Relaxed structures from a DFT study of a free-standing (100) film of 6 cation layers cut from polar orthorhombic (Pca21) Hf0.5Zr0.5O2; polar axis c, Hf and Zr in alternate planes, with 1 HF taken up on each face per 26 Å² cell

They can include metastable forms, forms that only their symmetry keeps from distorting, and reference structures, such as a clean host or a free molecule. Many lattices were held, and may come from another functional. Learned potentials proposed many of the starting structures, and made any amorphous part.

A film (2 F, 2 H, 6 Hf, 24 O and 6 Zr atoms), relaxed in r2SCAN+rVV10:
40
Lattice="5.0387 0 0 0 5.0614 0 0 0 29.5" pbc="T T F"
H 0.953 1.036 6.999
F 2.861 4.79 6.978
O 2.23 2.23 7.14
O 0.27 0.396 7.314
Zr 1.381 3.717 8.073
Hf 3.585 1.212 8.261
O 4.651 2.972 8.683
O 2.307 5.012 9.425
O 2.374 2.464 9.681
O 4.715 0.46 10.027
Zr 3.732 3.737 10.629
Hf 1.352 1.157 10.971
O 0.364 2.974 11.454
O 2.723 4.954 12.024
O 2.704 2.407 12.256
O 0.335 0.44 12.697
Zr 1.348 3.674 13.267
Hf 3.69 1.142 13.599
O 4.687 2.952 14.112
O 2.333 4.944 14.644
O 2.332 2.395 14.867
O 4.714 0.43 15.346
Zr 3.704 3.666 15.898
Hf 1.364 1.127 16.229
O 0.364 2.94 16.76
O 2.71 4.933 17.255
O 2.729 2.381 17.486
O 0.342 0.43 18.005
Zr 1.335 3.654 18.525
Hf 3.717 1.164 18.865
O 4.698 2.929 19.442
O 2.363 4.973 19.828
O 2.306 2.424 20.079
O 4.668 0.393 20.779
Zr 3.583 3.692 21.258
Hf 1.393 1.126 21.399
O 0.292 2.812 22.177
O 2.21 4.677 22.358
F 2.848 2.149 22.522
H 0.965 3.459 22.503

A film (2 F, 2 H, 6 Hf, 24 O and 6 Zr atoms), relaxed in r2SCAN+rVV10:
40
Lattice="5.0387 0 0 0 5.0614 0 0 0 29.7" pbc="T T F"
H 0.964 1.043 7.04
F 2.873 4.797 7.018
O 2.242 2.237 7.179
O 0.281 0.403 7.355
Zr 1.393 3.723 8.112
Hf 3.595 1.219 8.301
O 4.661 2.979 8.724
O 2.317 5.019 9.466
O 2.384 2.471 9.72
O 4.724 0.469 10.069
Zr 3.743 3.743 10.669
Hf 1.362 1.164 11.011
O 0.376 2.983 11.493
O 2.734 4.962 12.065
O 2.716 2.415 12.294
O 0.346 0.448 12.738
Zr 1.36 3.682 13.307
Hf 3.699 1.148 13.638
O 4.697 2.96 14.15
O 2.343 4.95 14.686
O 2.344 2.401 14.904
O 4.722 0.439 15.384
Zr 3.722 3.669 15.934
Hf 1.368 1.138 16.269
O 0.381 2.951 16.795
O 2.723 4.942 17.295
O 2.744 2.388 17.524
O 0.348 0.427 18.038
Zr 1.37 3.675 18.568
Hf 3.706 1.139 18.897
O 4.728 2.909 19.471
O 2.363 4.977 19.879
O 2.348 2.428 20.111
O 4.679 0.378 20.802
Zr 3.741 3.631 21.272
Hf 1.353 1.248 21.439
O 0.296 2.819 22.125
O 2.19 4.711 22.481
F 2.849 2.171 22.574
H 1.539 3.997 22.682

A film (2 F, 2 H, 6 Hf, 24 O and 6 Zr atoms), relaxed in r2SCAN+rVV10:
40
Lattice="5.0387 0 0 0 5.0614 0 0 0 29.7" pbc="T T F"
H 1.569 1.559 6.994
F 2.862 4.809 7.134
O 2.223 2.254 7.236
O 0.28 0.385 7.552
Zr 1.301 3.881 8.239
Hf 3.706 1.169 8.448
O 4.651 2.956 8.862
O 2.337 5.018 9.6
O 2.374 2.461 9.845
O 4.742 0.431 10.196
Zr 3.707 3.707 10.806
Hf 1.371 1.174 11.14
O 0.356 2.969 11.632
O 2.726 4.961 12.193
O 2.703 2.415 12.433
O 0.338 0.447 12.874
Zr 1.339 3.685 13.441
Hf 3.694 1.145 13.775
O 4.684 2.958 14.29
O 2.333 4.949 14.818
O 2.33 2.4 15.043
O 4.712 0.434 15.522
Zr 3.699 3.671 16.075
Hf 1.362 1.134 16.406
O 0.36 2.946 16.938
O 2.706 4.939 17.431
O 2.725 2.387 17.665
O 0.338 0.436 18.183
Zr 1.331 3.661 18.703
Hf 3.714 1.171 19.044
O 4.695 2.936 19.621
O 2.359 4.979 20.007
O 2.303 2.431 20.26
O 4.664 0.4 20.958
Zr 3.578 3.7 21.439
Hf 1.389 1.134 21.58
O 0.287 2.819 22.358
O 2.207 4.686 22.539
F 2.841 2.16 22.706
H 0.959 3.466 22.686
